Relaxed structures: MoTeS on WTe2

In the stack, the two sheets are strained by up to about 3% to share a cell.

The stack (Mo13S13Te37W12), relaxed in r2SCAN+rVV10:
75
Lattice="12.1808 0 0 6.0904 10.5489 0 0 0 24.55" pbc="T T F"
Te 2.03 0 6.989
Te 8.121 0 6.99
Te 5.075 1.758 6.99
Te 11.166 1.758 6.99
Te 2.03 3.516 6.99
Te 8.121 3.516 6.99
Te 5.075 5.274 6.99
Te 11.166 5.274 6.99
Te 8.121 7.033 6.99
Te 14.211 7.032 6.99
Te 5.075 8.791 6.99
Te 11.166 8.791 6.99
W -0.001 0 8.799
W 6.09 0.001 8.8
W 3.045 1.76 8.798
W 9.134 1.757 8.799
W 6.091 3.516 8.799
W 12.18 3.517 8.8
W 3.045 5.274 8.801
W 9.137 5.273 8.8
W 6.092 7.031 8.798
W 12.181 7.033 8.8
W 9.137 8.791 8.798
W 15.225 8.79 8.799
Te 2.029 0.003 10.603
Te 5.075 1.761 10.612
Te 11.16 1.756 10.608
Te 8.121 3.515 10.613
Te 14.208 3.518 10.611
Te 5.078 5.272 10.612
Te 11.165 5.275 10.613
Te 8.125 7.033 10.607
Te 14.212 7.031 10.613
Te 5.076 8.786 10.604
Te 11.168 8.795 10.61
Te 14.209 10.547 10.612
S 5.465 0.437 14.196
S 8.744 1.254 14.196
S 12.027 2.067 14.202
S 3.124 2.874 14.198
S 6.399 3.686 14.194
S 9.68 4.498 14.195
S 12.961 5.311 14.194
S 4.052 6.124 14.197
S 7.331 6.932 14.204
S 10.617 7.739 14.198
S 13.896 8.556 14.196
S 17.174 9.37 14.206
S 8.276 10.174 14.208
Mo 0.311 0.171 15.662
Mo 3.591 0.981 15.66
Mo 6.869 1.793 15.659
Mo 10.149 2.604 15.66
Mo 13.43 3.416 15.661
Mo 4.527 4.228 15.66
Mo 7.805 5.038 15.659
Mo 11.085 5.849 15.661
Mo 14.364 6.663 15.661
Mo 5.462 7.474 15.661
Mo 8.743 8.283 15.661
Mo 12.022 9.095 15.66
Mo 15.301 9.909 15.661
Te 5.463 0.44 17.541
Te 8.743 1.252 17.54
Te 12.023 2.063 17.541
Te 3.121 2.875 17.541
Te 6.401 3.687 17.54
Te 9.68 4.498 17.54
Te 12.959 5.309 17.541
Te 4.059 6.121 17.541
Te 7.338 6.932 17.541
Te 10.617 7.744 17.541
Te 13.896 8.555 17.541
Te 17.176 9.366 17.542
Te 8.274 10.178 17.542
